Relaxed structures from a DFT study of the gas-phase reaction Al(CH3CH(CH3)O)(CH3)2 + HOSiH2OSiH2OH → Al(OSiH2OSiH2OH)(CH3)2 + CH3CH(CH3)OH; second reactant: a molecular model of a pair of neighbouring silanols, surface modeled: silica

They can include metastable forms and fragments. Learned potentials proposed many of the starting structures.

A free molecule (1 Al, 2 C, 11 H, 3 O and 2 Si atoms, singlet), relaxed in ωB97X-D3(BJ):
19
pbc="F F F"
Al 0.388 0.445 -0.718
C -0.457 0.411 -2.476
H -0.993 1.349 -2.701
H 0.285 0.264 -3.279
H -1.186 -0.414 -2.563
C 1.386 1.996 -0.047
H 0.825 2.943 -0.146
H 2.323 2.135 -0.613
H 1.679 1.891 1.013
O 0.974 -1.114 -0.179
Si 1.007 -1.967 1.177
H 2.067 -1.54 2.122
H 1.105 -3.422 0.913
O -0.451 -1.696 1.962
Si -1.705 -0.923 1.299
H -2.32 -1.66 0.181
H -2.668 -0.517 2.343
O -1.166 0.522 0.57
H -1.093 1.298 1.141

The products' complex (1 Al, 5 C, 19 H, 4 O and 2 Si atoms, singlet), relaxed in ωB97X-D3(BJ):
31
pbc="F F F"
Al 0.968 0.966 0.857
C 0.981 1.07 2.812
H -0.034 1.061 3.248
H 1.548 0.244 3.276
H 1.455 2.007 3.151
C 2.646 0.956 -0.189
H 2.514 1.339 -1.218
H 3.404 1.61 0.276
H 3.113 -0.045 -0.25
C -2.125 -0.865 0.58
H -2.149 0.229 0.679
H -2.222 -1.124 -0.488
H -2.992 -1.289 1.11
C -0.837 -1.433 1.156
H -0.735 -1.136 2.21
C -0.726 -2.944 1.028
H 0.227 -3.302 1.445
H -1.551 -3.431 1.57
H -0.785 -3.25 -0.029
O 0.318 -0.827 0.512
O -0.285 1.929 0.108
H 0.332 -1.011 -0.458
Si -0.808 2.571 -1.259
H -2.295 2.611 -1.273
H -0.255 3.926 -1.501
O -0.35 1.671 -2.578
Si -0.295 0.143 -3.098
H 0.222 0.139 -4.484
H -1.606 -0.536 -2.986
O 0.704 -0.795 -2.142
H 1.616 -0.482 -2.064

The reactants' complex (1 Al, 5 C, 19 H, 4 O and 2 Si atoms, singlet), relaxed in ωB97X-D3(BJ):
31
pbc="F F F"
Al 1.373 0.188 0.717
C 1.257 0.435 2.656
H 0.345 0.981 2.956
H 1.243 -0.527 3.197
H 2.119 1.004 3.045
C 3.03 -0.302 -0.202
H 2.903 -0.319 -1.299
H 3.874 0.373 0.03
H 3.358 -1.315 0.09
C -2.404 -1.139 -0.072
H -2.717 -0.1 -0.257
H -2.277 -1.639 -1.046
H -3.213 -1.65 0.474
C -1.102 -1.176 0.72
H -1.268 -0.667 1.689
C -0.636 -2.602 0.998
H 0.298 -2.599 1.583
H -1.393 -3.165 1.567
H -0.446 -3.13 0.049
O -0.1 -0.468 0
O 1.111 1.998 -0.032
H 1.836 2.281 -0.604
Si -0.435 2.624 -0.366
H -0.29 4.093 -0.281
H -1.277 2.073 0.708
O -0.9 2.249 -1.857
Si -1.053 1.013 -2.956
H -2.475 0.593 -2.899
H -0.723 1.57 -4.286
O -0.01 -0.185 -2.633
H -0.03 -0.491 -1.689
